Relaxed structures: PdV on amorphous Al2O3

The learned potential PET-MAD made the oxide and the electrode by melting and quenching. DFT then relaxed the atoms toward forces of 0.1 eV/Å.

A periodic stack of oxide and electrode (Al58O87Pd43V42), relaxed in r2SCAN:
230
Lattice="10.5 0 0 0 10.5 0 0 0 26.8229" pbc="T T T"
O 7.511 8.236 0.079
Al 9.9 3.152 0.447
O 1.846 5.747 0.454
O 6.937 5.489 0.642
Al 0.216 6.18 0.727
O 1.178 2.997 1.062
O 4.087 4.414 1.131
O 4.266 1.541 1.161
O 9.081 1.73 1.256
O 6.513 3.011 1.343
O 9.858 4.747 1.425
O 2.38 9.413 1.396
O 6.684 0.055 1.462
Al 4.901 10.261 1.458
Al 9.944 0.175 1.577
Al 7.236 8.834 1.744
Al 7.411 1.589 1.82
Al 4.847 3.004 1.95
Al 2.777 5.372 1.851
O 5.45 8.478 1.864
O 0.25 7.438 2.049
O 0.826 0.856 2.364
Al 6.978 5.697 2.398
O 8.944 9.422 2.375
Al 1.776 8.186 2.505
O 3.057 6.999 2.603
O 7.72 7.3 2.65
Al 1.3 2.685 2.817
Al 2.404 0.194 2.935
Al 4.718 7.448 3.067
O 4.185 10.369 3.134
O 7.815 4.359 3.217
O 2.048 4.485 3.223
Al 9.544 4.561 3.173
O 5.43 5.842 3.244
Al 9.356 7.743 3.233
O 7.417 1.664 3.545
O 2.526 1.817 3.746
O 5.253 3.224 3.667
O 10.367 3.136 3.841
O 1.614 9.329 3.902
O 9.593 6.062 3.981
Al 7.041 3.261 4.388
O 4.873 8.283 4.618
Al 4.796 4.634 4.676
Al 4.871 10.075 4.756
O 9.881 8.246 4.91
O 9.681 0.459 5.015
Al 7.909 0.785 5.007
Al 2.196 4.977 4.997
O 3.651 6.004 5.122
Al 0.382 9.633 5.252
O 6.469 10.425 5.338
Al 10.058 2.208 5.381
Al 2.793 1.982 5.51
O 3.328 3.669 5.496
O 6.359 4.534 5.541
O 8.291 2.514 5.614
O 3.583 0.373 5.737
Al 9.85 6.587 5.677
O 0.851 5.64 5.802
Al 4.42 7.288 5.998
O 1.114 1.997 6.155
O 8.315 6.61 6.619
O 1.192 9.756 6.837
Al 6.993 5.471 7.044
O 3.842 8.495 7.055
O 5.521 6.574 7.164
Al 2.962 9.993 7.237
Pd 6.602 10.117 7.758
Pd 5.817 3.418 7.898
Pd 0.636 6.44 7.926
Pd 3.118 3.318 8.037
Pd 8.491 3.467 8.022
V 0.998 1.289 8.168
V 8.626 7.662 8.36
Pd 4.555 1.126 8.462
V 5.271 8.239 8.544
V 0.548 8.873 8.729
Pd 0.637 3.954 8.848
Pd 8.968 10.39 8.777
V 4.989 5.902 9.055
Pd 2.792 7.437 9.356
V 9.123 5.512 9.547
Pd 6.992 1.688 9.735
V 9.858 2.082 9.673
Pd 2.781 10.067 9.683
V 6.918 4.413 9.937
V 2.205 2.138 10.137
V 4.677 3.174 10.111
V 7.045 7.037 10.062
Pd 2.773 4.864 10.219
V 6.902 9.508 10.261
V 0.573 6.772 10.435
V 0.413 0.147 10.546
V 9.348 8.453 10.798
V 4.633 8.514 10.878
Pd 4.621 0.743 11.216
Pd 8.633 3.479 11.41
V 0.517 4.658 11.526
Pd 8.575 0.552 11.692
Pd 5.295 5.368 11.714
V 1.646 8.784 11.662
Pd 8.638 6.152 12.018
Pd 3.017 6.736 12.091
Pd 0.443 2.184 12.296
Pd 6.058 2.697 12.288
V 3.215 3.006 12.256
V 2.469 0.454 12.412
V 6.27 7.63 12.541
V 6.316 10.347 12.8
V 0.249 7.095 13.036
V 0.083 10.124 13.13
Pd 8.477 8.664 13.224
V 4.154 9.075 13.25
V 7.09 4.82 13.566
Pd 8.368 2.296 13.721
V 9.916 4.388 13.675
Pd 1.984 4.915 13.771
Pd 4.564 4.069 14.121
Pd 4.479 1.184 14.196
V 4.847 6.638 14.308
V 2.053 2.225 14.368
Pd 2.252 7.619 14.527
V 7.902 6.716 14.837
V 6.293 9.033 14.781
V 1.982 10.286 14.765
V 8.352 0.104 14.944
V 10.355 1.435 15.066
V 6.521 2.559 15.271
Pd 10.182 8.811 15.293
Pd 10.42 6.158 15.466
V 8.652 4.147 15.688
Pd 4.013 9.152 15.912
Pd 0.973 3.721 15.978
V 6.24 5.003 16.047
V 3.303 5.55 16.08
V 4.46 2.988 16.44
Pd 5.87 0.512 16.537
Pd 5.892 7.344 16.736
Pd 3.005 0.984 16.805
V 1.629 8.319 16.795
Pd 7.966 9.242 16.956
Pd 0.426 0.268 17.117
Pd 8.287 1.669 17.095
Pd 8.298 6.223 17.366
Pd 1.294 5.769 17.728
V 2.657 3.354 17.81
V 7.026 3.955 17.927
Pd 9.715 3.854 17.958
Pd 3.43 7.388 17.968
Pd 10.196 8.074 18.052
Pd 4.676 5.015 18.159
Pd 5.259 2.213 18.594
O 2.449 3.621 19.746
Al 2.651 5.457 19.839
O 7.006 4.756 19.9
O 3.781 8.38 19.859
Al 8.716 4.164 20.213
O 9.443 8.094 20.322
O 6.813 9.891 20.253
O 6.315 7.441 20.501
Al 5.284 8.956 20.466
O 8.119 2.416 20.636
O 10.383 3.434 20.733
O 1.625 6.714 20.716
Al 7.812 8.439 20.741
Al 5.833 5.747 20.798
Al 7.118 0.995 21.046
O 0.604 1.136 21.025
Al 1.59 2.792 21.046
O 4.018 5.617 21.111
Al 10.432 6.999 21.259
Al 2.953 7.921 21.343
O 9.421 5.517 21.407
Al 9.575 1.843 21.515
O 5.638 1.465 21.744
O 1.857 9.157 21.943
O 8.57 0.386 22.021
O 4.594 9.295 22.03
O 2.684 1.686 22.084
Al 1.534 0.327 22.238
O 1.74 4.29 22.296
Al 10.451 4.408 22.437
O 7.697 8.344 22.526
O 6.263 5.658 22.613
Al 4.294 1.933 22.696
Al 3.237 5.121 22.824
O 9.985 2.739 23.02
O 4.504 3.669 23.011
O 2.956 7.147 23.006
O 0.146 7.304 23.09
Al 6.659 7.216 23.396
Al 8.386 9.829 23.462
Al 6.082 4.181 23.648
Al 1.466 8.451 23.566
Al 5.144 9.801 23.594
O 7.446 3.04 23.802
O 0.798 10.289 23.812
O 6.753 10.376 23.97
O 9.795 4.989 24.07
O 4.332 0.834 24.161
O 5.29 8.069 24.182
Al 9.443 6.731 24.414
Al 9.231 3.317 24.509
Al 7.23 1.438 24.619
O 3.314 5.425 24.609
O 9.145 8.672 24.564
O 8.9 0.866 24.713
O 7.563 6.575 24.777
Al 3.766 7.185 24.753
O 2.445 8.439 25.166
Al 0.091 0.589 25.279
O 5.757 4.441 25.387
O 0.202 2.515 25.646
O 3.436 2.94 25.849
O 6.22 1.932 25.927
Al 4.517 1.408 25.985
O 1.817 0.663 26.092
Al 4.09 4.765 26.067
O 8.544 3.572 26.165
O 4.727 6.639 26.242
O 9.949 6.975 26.195
Al 6.532 6.783 26.296
Al 9.125 8.573 26.277
Al 1.871 2.403 26.379
Al 2.665 9.661 26.468
O 4.368 10.119 26.519
Al 6.858 3.779 26.611
O 10.079 9.989 26.751

A periodic stack of oxide and electrode (Al58O87Pd43V42), relaxed in r2SCAN:
230
Lattice="10.5 0 0 0 10.5 0 0 0 27.5954" pbc="T T T"
O 5.983 3.623 0.23
O 8.793 4.659 0.34
Al 2.661 5.914 0.296
O 6.245 6.107 0.428
Al 0.106 0.547 0.456
Al 5.565 1.909 0.503
O 3.792 1.468 0.641
O 2.681 4.213 0.628
Al 3.347 10.218 0.807
O 1.523 9.926 0.863
Al 2.479 2.613 1.026
O 0.813 6.174 0.971
Al 7.169 4.749 1.142
Al 0.946 8.01 1.08
Al 5.474 7.651 1.189
O 9.607 8.406 1.308
Al 9.925 5.351 1.539
O 3.894 6.686 1.573
O 4.734 9.475 1.649
O 9.934 1.219 1.939
O 6.021 1.49 2.148
O 8.645 6.266 2.392
O 6.436 7.719 2.638
O 7.841 9.84 2.554
O 2.052 2.35 2.74
O 0.005 4.177 2.701
O 1.737 7.896 2.713
Al 6.08 10.243 2.692
O 7.162 4.185 2.787
Al 8.287 8.078 2.776
Al 0.279 2.456 2.933
Al 3.081 6.66 3.183
Al 8.982 0.495 3.399
Al 6.397 2.745 3.551
O 2.45 5.08 3.725
Al 7.849 5.59 3.898
O 7.616 1.506 4.077
O 4.651 3.013 4.059
Al 0.84 8.431 4.117
Al 2.826 3.264 4.188
O 9.948 9.531 4.191
O 10.131 1.629 4.313
Al 0.593 5.033 4.32
O 5.679 9.659 4.297
Al 5.907 7.729 4.42
O 4.018 7.467 4.512
O 8.039 7.509 4.512
O 6.17 5.902 4.616
O 9.26 4.951 4.79
O 0.688 6.806 4.855
O 1.175 3.502 5.123
O 1.972 9.333 5.105
O 6.769 3.375 5.427
O 3.156 1.858 5.613
Al 7.675 1.796 5.894
Al 0.14 2.248 5.872
Al 4.828 2.586 5.877
Al 3.193 8.243 5.899
Al 5.661 9.993 6.045
Al 2.483 0.302 6.054
Al 6.133 4.929 6.083
Al 9.878 9.93 6.061
O 8.384 0.213 6.287
O 5.92 1.217 6.342
Al 7.965 7.545 6.346
O 6.32 8.305 6.272
O 0.741 0.648 6.49
Al 9.069 4.651 6.548
O 3.931 9.762 6.514
O 9.122 2.853 6.582
O 9.702 8.211 6.628
O 4.679 4.169 6.676
Al 0.566 6.93 6.715
O 7.636 5.747 6.761
O 2.216 7.394 7.033
O 10.447 5.421 7.205
Pd 4.596 4.937 8.832
Pd 5.752 7.587 8.767
Pd 8.64 7.223 9.163
Pd 2.883 7.353 9.227
Pd 0.623 8.744 9.252
Pd 0.669 1.972 9.442
Pd 4.045 1.998 9.527
Pd 8.758 10.077 9.511
Pd 2.206 4.239 9.85
Pd 8.852 4.498 9.772
Pd 6.496 3.203 10.002
Pd 2.543 10.354 10.093
V 6.428 5.793 10.254
Pd 6.277 0.422 10.367
Pd 0.513 6.204 10.47
Pd 8.818 1.974 10.83
V 7.134 8.501 10.808
Pd 4.61 8.788 10.86
V 0.293 0.147 11.207
V 4.334 3.766 11.18
V 9.705 8.41 11.23
V 2.158 2.135 11.438
Pd 3.858 6.215 11.372
V 0.251 3.74 11.538
V 8.294 6.225 11.562
V 1.736 8.171 11.647
V 4.163 0.727 11.886
V 6.209 4.697 12.316
V 8.4 10.434 12.261
V 1.973 4.889 12.541
Pd 6.483 1.991 12.603
V 5.919 7.219 12.607
Pd 8.64 3.951 12.786
V 10.252 6.535 12.882
V 6.137 9.74 12.911
V 9.902 1.387 13.269
Pd 2.001 0.43 13.388
V 8.157 8.159 13.378
Pd 3.614 8.436 13.351
Pd 3.902 2.924 13.468
V 0.169 9.145 13.649
V 1.197 2.76 13.915
Pd 4.583 5.753 14.139
V 1.662 6.936 14.331
V 7.588 5.874 14.352
Pd 4.478 0.483 14.5
V 6.445 3.713 14.566
V 10.434 4.894 14.648
Pd 8.995 2.852 15.142
Pd 5.879 8.508 15.119
V 8.788 9.907 15.118
Pd 6.92 1.122 15.213
Pd 2.537 4.513 15.289
V 9.605 7.24 15.31
V 2.689 9.503 15.422
V 0.346 0.695 15.758
V 2.435 1.706 16.03
V 3.539 7.436 16.095
Pd 4.715 2.851 16.195
V 0.717 8.571 16.306
V 5.5 5.423 16.497
V 0.481 3.296 16.686
V 1.116 6.131 16.697
Pd 7.579 7.05 16.704
V 7.181 3.711 16.933
V 9.335 5.227 17.045
V 4.559 10.008 16.957
V 8.775 1.484 17.198
Pd 7.267 9.721 17.239
V 2.789 3.861 17.651
V 6.173 1.525 17.76
Pd 2.057 10.232 17.816
Pd 5.3 7.791 17.924
Pd 9.893 10.046 18.117
Pd 2.43 7.576 18.333
Pd 9.975 7.34 18.352
Pd 3.611 1.73 18.48
V 0.863 1.926 18.472
Pd 4.189 5.458 18.707
Pd 8.955 3.378 18.791
Pd 7.003 5.448 18.797
Pd 0.776 4.979 18.881
V 5.656 3.2 19.142
Pd 5.201 10.247 19.345
Pd 7.787 0.841 19.51
O 0.66 2.21 20.322
O 3.284 8.489 20.464
O 6.331 7.024 20.731
Al 10.046 0.909 20.881
O 1.605 4.842 21.029
O 5.615 3.284 21.077
Al 5.882 5.121 21.088
Al 4.68 7.648 21.123
O 0.376 9.771 21.06
Al 0.347 6.162 21.286
O 9.371 7.259 21.433
Al 1.911 8.992 21.38
O 4.257 5.826 21.498
O 8.651 0.066 21.621
Al 0.525 3.357 21.767
Al 7.651 7.005 21.887
Al 9.4 9.017 22.044
Al 3.05 4.584 22.139
O 1.454 7.389 22.099
O 6.447 0.765 22.337
O 9.754 2.114 22.345
O 5.082 8.849 22.395
O 7.023 5.465 22.54
Al 5.513 2.251 22.648
O 2.058 3.049 22.578
O 10.273 4.893 22.593
Al 8.116 1.418 22.87
O 7.772 8.449 22.86
O 2.329 9.91 22.887
O 4.34 3.601 23.265
Al 6.628 9.73 23.267
O 4.196 1.062 23.497
O 7.087 2.857 23.454
Al 4.043 9.698 23.55
O 10.195 9.312 23.623
O 2.783 5.478 23.735
Al 2.071 7.038 23.703
Al 2.974 2.256 23.821
Al 7.102 4.501 24.016
Al 1.064 10.344 24.054
Al 10.245 5.209 24.296
O 7.947 0.356 24.379
O 3.177 8.172 24.498
O 1.433 1.443 24.627
O 0.516 6.789 24.588
O 5.538 9.575 24.707
Al 3.926 4.635 24.819
O 8.57 4.992 24.915
Al 10.209 8.305 25.086
O 5.76 4.769 25.179
O 3.019 3.183 25.401
O 0.298 4.09 25.629
O 1.083 9.404 25.613
Al 1.391 2.714 25.89
Al 8.002 0.934 26.032
Al 2.61 8.653 26.077
O 9.003 7.884 26.17
O 8.612 2.464 26.278
Al 9.124 4.033 26.322
O 3.805 5.643 26.426
Al 5.622 9.747 26.423
O 6.321 0.847 26.847
O 3.866 9.665 26.778
Al 5.393 5.069 26.886
O 9.127 10.467 27.133
O 2.163 7.606 27.347
O 1.129 1.972 27.5
O 6.618 8.7 27.512
Al 8.487 8.802 27.506

A periodic stack of oxide and electrode (Al58O87Pd43V42), relaxed in r2SCAN:
230
Lattice="10.5 0 0 0 10.5 0 0 0 27.4003" pbc="T T T"
O 4.206 5.024 0.038
O 10.353 6.929 0.161
O 7.119 3.841 0.296
O 6.088 9.921 0.295
Al 5.986 8.204 0.423
O 0.597 1.234 0.538
Al 5.421 3.816 0.519
Al 0.945 2.999 0.645
Al 2.657 5.026 0.935
O 7.688 7.687 0.856
Al 5.928 0.949 0.997
O 0.526 9.162 1.153
Al 8.197 3.153 1.436
O 4.61 7.753 1.365
O 9.957 3.554 1.478
O 7.602 1.434 1.65
O 2.535 3.298 1.563
Al 0.475 7.463 1.901
Al 0.938 0.166 1.983
O 1.83 6.189 1.996
O 4.835 1.171 2.386
O 5.195 3.826 2.369
O 9.462 6.512 2.604
Al 3.771 2.654 2.692
Al 7.882 7.394 2.658
O 2.412 0.433 2.772
Al 8.276 0.346 2.913
O 8.077 4.125 2.95
Al 9.808 4.739 2.913
O 6.375 6.442 2.937
O 10.047 0.433 3.04
Al 4.766 7.318 3.019
O 7.744 9.146 3.184
Al 3.956 10.409 3.301
Al 6.441 4.714 3.389
O 0.967 7.745 3.764
O 0.792 4.571 3.863
Al 1.858 6.092 3.875
O 4.657 8.866 3.882
O 3.732 6.244 3.971
O 3.187 3.005 4.325
O 8.073 1.012 4.521
O 4.323 0.522 4.886
Al 10.107 0.613 4.859
O 10.487 2.299 5.146
O 6.609 4.718 5.124
O 7.736 7.322 5.073
Al 7.759 9.042 5.054
Al 1.569 3.199 5.33
Al 0.479 8.609 5.262
O 9.42 9.483 5.332
O 1.2 10.248 5.434
Al 4.007 2.046 5.641
O 1.994 5.93 5.668
Al 4.76 9.429 5.715
Al 3.741 6.194 5.848
Al 7.787 5.839 5.947
Al 7.11 1.317 5.989
O 9.388 5.133 6.038
O 6.539 9.979 5.984
O 5.664 2.385 6.156
Al 9.652 3.348 6.4
O 4.389 7.749 6.406
O 2.478 1.964 6.462
O 4.293 4.743 6.615
Al 5.907 4.108 6.744
O 0.414 7.586 6.692
O 8.241 2.402 6.817
O 0.814 3.913 6.823
Al 0.606 5.71 6.868
Al 1.996 0.32 6.996
O 3.606 9.989 7.002
O 7.048 5.34 7.483
V 3.537 8.494 8.159
Pd 10.204 10.207 8.17
V 1.162 8.159 8.322
Pd 2.774 5.784 8.67
Pd 6.351 9.88 9.022
Pd 7.31 2.66 9.218
Pd 4.98 4.238 9.324
Pd 4.502 1.512 9.35
V 7.427 5.484 9.35
Pd 2.011 0.048 9.585
Pd 2.342 3.085 9.625
Pd 0.16 6.153 9.591
Pd 10.392 1.914 9.671
Pd 5.424 7.37 9.866
V 9.343 4.1 10.038
Pd 8.202 7.701 10.018
Pd 8.533 0.106 10.422
V 4.278 9.793 10.427
Pd 2.646 7.645 10.457
Pd 0.173 8.736 10.482
V 6.312 1.246 11.046
V 1.868 5.051 10.96
V 6.608 4.235 11.324
Pd 4.179 5.682 11.461
V 6.683 9.155 11.487
V 4.4 2.975 11.632
V 2.749 1.548 11.69
V 9.041 5.502 11.686
Pd 8.486 2.616 11.929
Pd 0.657 3.216 11.92
Pd 0.098 0.465 12.062
Pd 2.4 9.499 12.278
Pd 6.915 6.664 12.395
V 4.704 8.109 12.366
Pd 0.682 6.859 12.454
Pd 8.992 8.609 12.59
V 4.922 0.236 12.695
V 7.785 0.368 13.152
Pd 2.606 4.42 13.416
Pd 6.333 2.322 13.503
V 2.951 6.957 13.559
Pd 5.298 4.755 13.653
Pd 10.375 4.629 14.008
Pd 1.884 0.832 14.117
Pd 9.93 1.935 14.169
V 6.619 9.018 14.197
V 3.906 2.309 14.289
V 8.065 3.831 14.468
V 9.577 7.139 14.542
V 3.879 9.528 14.494
V 5.101 7.129 14.597
Pd 1.209 8.721 14.661
Pd 7.372 6.025 15
Pd 9.217 9.865 15.018
V 1.318 6.095 15.322
V 5.601 0.692 15.51
Pd 1.867 3.053 15.669
V 7.959 1.802 15.775
V 5.803 3.56 15.816
Pd 3.613 5.149 16.245
V 3.223 7.907 16.229
V 3.035 0.409 16.395
V 0.087 1 16.462
V 10.072 3.358 16.469
V 9.541 6.006 16.628
Pd 7.911 8.046 16.628
V 5.364 8.856 16.733
V 5.783 6.439 16.904
V 0.066 8.433 16.928
V 3.996 2.451 16.973
V 7.723 4.129 17.301
Pd 7.757 10.489 17.427
V 6.442 2.129 17.782
Pd 1.573 6.429 17.811
Pd 2.309 9.261 18.164
Pd 4.806 0.24 18.29
V 1.447 2.225 18.306
V 4.022 6.891 18.316
V 8.933 2.205 18.358
V 2.055 3.982 18.386
Pd 5.275 4.418 18.461
Pd 10.295 10.335 18.589
Pd 7.601 6.27 18.672
V 10.027 7.534 18.836
Pd 9.924 4.761 18.865
Al 7.318 3.626 20.119
O 3.802 7.316 20.245
O 8.797 2.521 20.256
O 2.147 4.567 20.413
O 5.343 9.987 20.412
O 0.908 7.361 20.535
Al 2.35 6.307 20.587
O 0.936 1.942 21.012
Al 9.026 6.067 21.104
Al 4.218 8.839 21.072
O 2.647 9.77 21.224
Al 6.314 0.578 21.35
Al 9.633 1.378 21.346
O 6.234 2.421 21.308
O 8.624 7.767 21.307
Al 1.102 8.896 21.309
O 10.347 10.117 21.274
O 7.618 4.939 21.379
O 8.015 0.291 21.521
O 3.327 2.253 21.601
Al 1.851 3.359 21.594
Al 2.204 0.874 21.779
Al 4.783 3.093 22.017
Al 8.857 9.323 21.967
O 4.955 4.839 22.206
O 2.516 6.269 22.451
O 9.938 5.775 22.701
O 4.523 8.205 22.726
Al 6.671 5.017 22.837
O 5.599 0.228 22.953
O 9.695 2.042 23.016
O 0.948 8.426 23.038
Al 4.245 6.362 23.122
Al 0.943 6.664 23.212
O 1.554 0.672 23.411
O 1.825 3.466 23.399
O 6.102 6.412 23.709
O 9.22 9.589 23.709
O 4.82 2.854 23.853
O 7.809 4.248 23.972
Al 4.993 9.315 24.147
Al 0.504 9.851 24.134
Al 8.605 2.667 24.249
Al 5.717 1.381 24.27
Al 0.689 2.17 24.262
Al 9.443 5.229 24.432
Al 3.26 3.642 24.531
O 3.772 5.389 24.714
O 6.744 8.967 24.742
O 7.47 1.337 24.772
O 0.557 6.079 24.85
O 9.975 3.532 25.018
Al 6.856 7.208 25.037
Al 8.149 10.087 25.02
O 4.665 0.36 25.194
O 3.965 8.231 25.235
O 10.449 0.823 25.314
O 8.491 6.674 25.457
O 2.662 2.45 25.688
O 1.068 9.093 25.678
Al 4.146 6.438 26.167
Al 2.68 8.776 26.333
Al 3.667 1.167 26.418
Al 1 6.147 26.512
O 5.836 6.998 26.454
O 9.012 9.448 26.488
O 2.533 6.988 26.824
Al 0.207 10.276 26.803
Al 8.909 7.691 26.957
O 2.879 10.305 27.137
O 1.358 4.554 27.181
O 4.98 2.122 27.356

A periodic stack of oxide and electrode (Al58O87Pd43V42), relaxed in r2SCAN:
230
Lattice="10.5 0 0 0 10.5 0 0 0 28.0279" pbc="T T T"
O 7.734 9.796 0.069
O 4.544 2.884 0.294
O 5.495 7.659 0.352
O 4.797 0.009 0.477
Al 3.667 1.408 0.539
Al 9.217 5.472 0.489
Al 2.05 5.794 0.595
Al 4.008 8.721 0.732
O 8.613 3.748 0.791
Al 9.541 9.676 0.802
Al 6.146 3.424 0.859
O 0.944 9.536 0.918
Al 6.502 0.173 0.963
O 9.801 0.953 0.959
O 7 1.865 1.006
O 8.037 6.556 0.986
O 0.346 5.362 1.132
O 2.79 7.287 1.287
Al 1.128 0.783 1.442
Al 6.5 6.692 1.653
Al 8.858 2.256 1.816
O 5.679 4.986 1.76
O 2.829 1.522 2.106
O 2.489 4.762 2.197
O 9.203 9.069 2.407
O 0.206 2.673 2.504
O 3.788 9.179 2.487
Al 0.762 4.395 2.617
O 6.525 9.949 2.585
Al 4.151 4.961 2.792
Al 2.904 7.716 2.984
O 0.806 0.209 3.224
O 8.041 2.178 3.346
O 6.826 7.459 3.286
O 4.185 6.587 3.459
Al 0.11 9.108 3.534
Al 3.554 2.164 3.635
Al 7.812 9.072 3.571
Al 5.006 9.849 3.578
O 4.961 1.091 3.904
O 4.437 3.679 3.942
Al 0.604 1.761 4.032
O 10.462 4.837 4.048
O 1.435 7.95 3.955
Al 6.749 1.563 4.32
Al 5.539 7.153 4.52
O 2.09 2.597 4.564
O 9.31 8.834 4.76
O 7.499 0.021 4.894
O 5.028 8.748 4.889
O 5.776 5.63 5.352
O 10.316 1.216 5.48
O 2.239 5.723 5.591
O 6.394 2.653 5.659
Al 10.037 4.958 5.702
Al 1.421 7.236 5.732
Al 5.144 3.964 5.82
Al 2.23 4.002 5.872
Al 8.861 0.277 5.99
O 10.261 6.66 6.175
O 8.428 4.556 6.284
Al 9.102 7.98 6.327
O 0.571 3.703 6.545
O 7.52 7.349 6.455
Al 7.076 5.712 6.589
O 3.685 3.556 6.658
O 1.468 8.654 6.729
Al 7.474 3.152 7.027
O 8.6 1.778 7.053
Al 10.402 2.151 7.074
O 9.397 9.54 7.187
O 6.218 4.397 7.428
Al 0.622 9.575 7.946
O 0.737 0.939 8.052
Pd 4.149 7.204 8.638
Pd 5.684 9.706 8.89
Pd 4.406 1.838 9.105
Pd 3.666 4.469 9.243
Pd 2.932 10.014 9.243
Pd 9.032 2.656 9.383
Pd 10.091 7.199 9.42
Pd 8.468 9.486 9.486
Pd 6.457 3.995 9.749
Pd 1.023 4.729 9.776
Pd 6.892 1.296 9.921
V 0.634 1.268 9.977
Pd 6.805 7.335 9.978
V 2.242 7.415 10.236
Pd 8.944 5.117 10.483
Pd 0.494 9.386 10.515
V 4.561 8.655 10.707
V 4.732 5.953 10.786
Pd 2.536 2.515 10.959
V 4.732 1.019 11.345
V 6.905 9.665 11.35
V 10.323 3.2 11.435
Pd 9.015 0.736 11.694
V 7.716 3.009 11.7
V 2.708 5.062 11.693
V 8.744 7.891 11.725
V 2.707 10.255 11.684
V 0.345 6.336 11.775
Pd 6.901 5.503 12.012
Pd 5.016 3.582 12.33
V 3.097 7.425 12.353
V 5.865 7.745 12.568
Pd 0.927 1.085 12.794
Pd 1.061 8.756 13.054
Pd 6.549 1.361 13.232
V 9.345 5.03 13.213
Pd 1.336 3.783 13.295
Pd 4.66 9.727 13.263
V 3.462 1.895 13.472
V 4.709 5.945 13.734
Pd 7.803 9.482 13.749
Pd 9.272 2.471 14.054
V 7.166 3.999 14.079
V 1.542 6.233 14.053
V 7.369 6.788 14.144
Pd 9.713 7.418 14.273
Pd 2.471 10.402 14.754
V 10.141 10.409 14.828
Pd 3.18 7.849 15.01
V 1.41 2.192 15.153
Pd 5.199 2.867 15.159
V 3.261 4.761 15.278
V 5.109 0.265 15.452
V 0.27 4.848 15.486
Pd 5.809 8.281 15.459
Pd 7.721 0.774 15.85
V 5.891 5.384 15.917
V 0.81 8.607 15.874
Pd 8.474 5.593 16.024
V 8.425 8.618 16.194
V 10.027 2.028 16.531
V 3.328 1.665 16.706
V 7.406 3.364 16.811
V 1.857 6.141 16.831
V 4.283 6.75 16.965
V 1.293 0.337 17.138
V 3.684 9.644 17.069
Pd 1.881 3.669 17.319
V 4.701 4.085 17.456
V 9.554 9.9 17.467
V 5.471 1.47 17.648
Pd 9.972 7.063 17.614
Pd 6.886 7.253 17.703
V 6.375 9.876 17.652
Pd 9.748 4.087 17.934
Pd 8.195 1.661 18.478
Pd 1.547 8.739 18.488
V 7.421 5.036 18.553
Pd 0.607 1.861 18.941
Pd 4.701 8.572 19.093
V 3.357 2.857 19.233
Pd 5.105 5.806 19.263
V 3.202 0.733 19.466
Pd 5.976 3.175 19.522
O 8.673 5.27 19.91
Pd 5.711 0.487 19.957
Al 9.785 6.696 20.355
Al 9.738 3.881 20.543
O 0.484 8.004 20.618
O 0.373 5.235 20.927
O 2.905 3.68 20.968
O 0.218 2.366 21.262
O 2.515 0.713 21.362
O 8.596 0.207 21.499
Al 4.737 4.526 21.496
O 8.501 7.467 21.456
O 6.302 5.58 21.645
O 8.448 3.365 21.839
Al 2.003 2.38 21.865
Al 1.877 5.094 21.877
Al 9.215 1.713 22.017
Al 8.784 9.118 22.116
O 3.558 5.729 22.226
Al 1.133 8.27 22.178
Al 6.983 7.023 22.534
Al 7.168 4.348 22.605
O 2.769 8.839 22.591
O 5.618 3.44 22.821
Al 3.287 0.125 22.927
O 1.344 6.621 22.916
O 1.523 3.739 23.039
O 5.299 7.704 23.038
Al 3.581 7.274 23.138
O 10.363 9.152 23.091
O 5.043 0.131 23.194
O 3.277 2.022 23.308
O 7.491 8.732 23.292
O 9.418 1.67 23.789
O 7.603 5.718 23.767
Al 5.891 9.213 23.819
Al 5.104 2.084 23.959
Al 0.688 5.869 24.387
Al 2.563 3.331 24.501
O 9.908 4.659 24.516
O 6.587 1.522 24.751
Al 10.165 2.947 24.813
Al 10.151 8.992 24.839
O 3.011 0.021 24.881
O 10.027 7.191 24.938
O 3.099 7.501 24.88
Al 8.209 1.115 25.03
O 2.117 5.038 25.044
Al 8.634 6.042 25.228
O 1.252 2.275 25.289
O 4.179 3.141 25.343
O 8.686 9.907 25.429
O 5.362 8.828 25.564
Al 3.584 9.036 25.618
O 0.862 9.681 25.937
Al 1.79 0.727 26.015
O 8.924 2.422 26.076
O 4.813 5.923 26.149
Al 2.954 6.136 26.145
O 7.493 7.324 26.111
Al 5.787 7.303 26.567
Al 4.608 4.108 26.822
O 8.915 5.167 26.77
Al 8.241 8.772 26.78
Al 8.143 3.611 27.079
O 1.549 6.824 27.104
O 6.434 3.955 27.186
O 3.053 8.932 27.267
Al 1.167 8.55 27.446
O 3.106 4.9 27.507
O 9.786 8.43 27.517
O 2.133 1.135 27.717
